Relaxed crystal structures

KPt2Ge2 (C2/c), relaxed in r2SCAN:
{"group": "C2/c", "cell": {"a": 11.197, "b": 6.819, "c": 7.941, "beta": 131.2}, "sites": [["K", "4e", 0, 0.1271, 0.25], ["Pt", "8f", 0.1106, 0.3927, 0.707], ["Ge", "8f", 0.1833, 0.3525, 0.0767]]}

NaPt4Cd8 (I4/mmm), relaxed in r2SCAN:
{"group": "I4/mmm", "cell": {"a": 9.473, "c": 5.756}, "sites": [["Na", "2a", 0, 0, 0], ["Pt", "8f", 0.25, 0.25, 0.25], ["Cd", "8i", 0.318, 0, 0], ["Cd", "8j", 0.2747, 0.5, 0]]}

KPt2In5 (Immm), relaxed in r2SCAN:
{"group": "Immm", "cell": {"a": 4.372, "b": 7.89, "c": 11.326}, "sites": [["K", "2a", 0, 0, 0], ["Pt", "4j", 0.5, 0, 0.27], ["In", "2d", 0.5, 0, 0.5], ["In", "8l", 0, 0.2029, 0.3478]]}
